Relaxed surfaces of Y5HfIr6 (Cmmm)

Miller indices refer to the conventional cell with roughly a = 4.7 Å, b = 14.2 Å, c = 7.1 Å. A slab's termination, or an adsorbate's site, needn't be the most stable one. Unless it was free, the lattice is the bulk crystal's, which may come from another functional.

A (010) slab (2 Hf, 12 Ir and 10 Y atoms), relaxed in r2SCAN:
24
Lattice="4.7084 0 0 0 7.014 0 0 0 27.1339" pbc="T T F"
Y 0 3.507 7.5
Y 0 0 7.593
Ir 2.354 1.827 7.951
Ir 2.354 5.187 7.951
Y 2.354 0 10.03
Ir 0 1.894 9.99
Hf 2.354 3.507 9.998
Ir 0 5.12 9.99
Ir 2.354 1.803 12.333
Ir 2.354 5.211 12.333
Y 0 0 12.368
Y 0 3.507 12.377
Y 2.354 0 14.765
Ir 0 1.803 14.8
Y 2.354 3.507 14.756
Ir 0 5.211 14.8
Y 0 0 17.104
Ir 2.354 1.894 17.143
Hf 0 3.507 17.136
Ir 2.354 5.12 17.143
Ir 0 1.827 19.183
Ir 0 5.187 19.183
Y 2.354 0 19.541
Y 2.354 3.507 19.634

A (100) slab (5 Hf, 30 Ir and 25 Y atoms), relaxed in r2SCAN:
60
Lattice="7.014 0 0 0 14.1621 0 0 0 24.7167" pbc="T T F"
Y 0 0 7.376
Y 0 4.722 7.546
Y 3.507 4.722 7.485
Y 0 9.44 7.546
Y 3.507 9.44 7.485
Hf 3.507 0 7.776
Ir 1.86 2.205 7.794
Ir 5.154 2.205 7.794
Ir 1.86 11.957 7.794
Ir 5.154 11.957 7.794
Ir 1.831 7.081 7.894
Ir 5.183 7.081 7.894
Y 0 2.322 9.943
Ir 1.802 4.788 9.943
Ir 5.212 4.788 9.943
Ir 1.802 9.375 9.943
Ir 5.212 9.375 9.943
Y 0 11.84 9.943
Ir 1.878 0 10.026
Ir 5.136 0 10.026
Y 3.507 2.416 10.021
Y 0 7.081 10.024
Hf 3.507 7.081 9.964
Y 3.507 11.746 10.021
Y 0 0 12.358
Hf 3.507 0 12.358
Ir 1.79 2.26 12.358
Ir 5.224 2.26 12.358
Y 0 4.69 12.358
Y 3.507 4.728 12.358
Ir 1.888 7.081 12.358
Ir 5.126 7.081 12.358
Y 3.507 9.434 12.358
Y 0 9.472 12.358
Ir 1.79 11.902 12.358
Ir 5.224 11.902 12.358
Ir 1.878 0 14.69
Ir 5.136 0 14.69
Y 3.507 2.416 14.696
Y 0 7.081 14.693
Y 3.507 11.746 14.696
Y 0 2.322 14.774
Ir 1.802 4.788 14.774
Ir 5.212 4.788 14.774
Hf 3.507 7.081 14.753
Ir 1.802 9.375 14.774
Ir 5.212 9.375 14.774
Y 0 11.84 14.774
Ir 1.831 7.081 16.822
Ir 5.183 7.081 16.822
Hf 3.507 0 16.941
Ir 1.86 2.205 16.923
Ir 5.154 2.205 16.923
Ir 1.86 11.957 16.923
Ir 5.154 11.957 16.923
Y 0 4.722 17.171
Y 3.507 4.722 17.232
Y 0 9.44 17.171
Y 3.507 9.44 17.232
Y 0 0 17.341

A (132) slab (5 Hf, 30 Ir and 25 Y atoms), relaxed in r2SCAN:
60
Lattice="10.001 0 0 3.3511 9.6773 0 0 0 25.1461" pbc="T T F"
Y 6.612 0.013 7.585
Y 9.997 4.875 7.641
Y 3.384 9.671 7.564
Y 6.669 4.823 7.693
Y 3.333 4.886 7.676
Hf 3.31 0.023 7.934
Ir 4.847 2.319 7.885
Ir 8.443 2.437 7.947
Ir 11.673 7.287 7.895
Ir 5.132 7.397 7.915
Ir 8.209 7.399 7.914
Ir 1.683 2.358 7.977
Ir 4.945 0.012 10.09
Ir 1.634 0.086 10.091
Ir 8.413 0.08 10.074
Y 6.66 2.405 10.095
Hf 10.001 2.424 10.085
Ir 11.584 4.788 10.078
Y 3.347 7.28 10.139
Y 10.003 7.271 10.123
Y 3.339 2.474 10.196
Ir 5.077 4.85 10.19
Ir 8.343 4.774 10.18
Y 6.666 7.242 10.212
Y 6.683 -0.001 12.546
Ir 1.591 2.412 12.491
Ir 8.339 2.516 12.453
Y 0 0 12.573
Y 3.318 0.001 12.6
Ir 5.084 2.516 12.559
Y 3.332 4.846 12.592
Hf 6.676 4.839 12.573
Y 10.02 4.832 12.554
Ir 8.268 7.161 12.587
Ir 5.014 7.161 12.693
Ir 11.761 7.265 12.655
Y 6.686 2.436 14.934
Y 3.349 2.406 15.023
Y 10.005 2.397 15.007
Ir 8.276 4.828 14.956
Ir 5.009 4.904 14.966
Y 10.013 7.203 14.951
Ir 1.768 4.889 15.068
Hf 3.351 7.254 15.061
Y 6.692 7.272 15.051
Ir 4.939 9.597 15.072
Ir 11.718 9.591 15.055
Ir 8.407 9.666 15.056
Ir 5.143 2.279 17.232
Ir 8.22 2.28 17.231
Ir 4.909 7.24 17.199
Ir 11.67 7.32 17.169
Hf 10.042 9.654 17.212
Ir 1.68 2.39 17.251
Ir 8.505 7.359 17.261
Y 3.355 4.802 17.505
Y 10.019 4.792 17.47
Y 6.683 4.854 17.453
Y 9.968 0.006 17.582
Y 6.74 9.664 17.561

A (021) slab (3 Hf, 18 Ir and 15 Y atoms), relaxed in r2SCAN with the first 17 atoms held:
36
Lattice="4.7084 0 0 -2.3542 9.9668 0 0 0 30.875" pbc="T T F"
Y 0 5.81 12.127
Ir 0 2.882 12.633
Y 0 0 12.946
Ir 2.354 7.085 13.259
Y 2.354 4.156 13.765
Ir 2.354 1.327 14.285
Y 0 8.295 14.601
Ir 0 5.276 15.051
Hf 0 2.468 15.438
Ir 2.354 9.627 15.824
Y 2.354 6.607 16.274
Ir 2.354 3.609 16.59
Y 2.354 0.78 17.11
Ir 0 7.818 17.616
Y 0 4.936 17.929
Ir 0 2.054 18.242
Y 2.354 9.092 18.748
Y 2.354 5.578 7.934
Ir 2.354 8.164 8.096
Y 0 9.471 8.736
Ir 0 6.446 9.327
Y 0 3.432 9.63
Ir 0 0.517 10.152
Hf 2.354 7.632 10.537
Ir 2.354 4.726 10.714
Y 2.354 1.725 11.295
Ir 0 8.678 11.609
Ir 2.354 6.212 19.248
Y 2.354 3.313 19.594
Ir 2.354 0.614 19.989
Hf 0 7.18 20.3
Ir 0 4.541 20.782
Y 0 1.483 21.34
Ir 2.354 8.289 21.674
Ir 0 9.058 21.95
Y 2.354 5.556 22.118
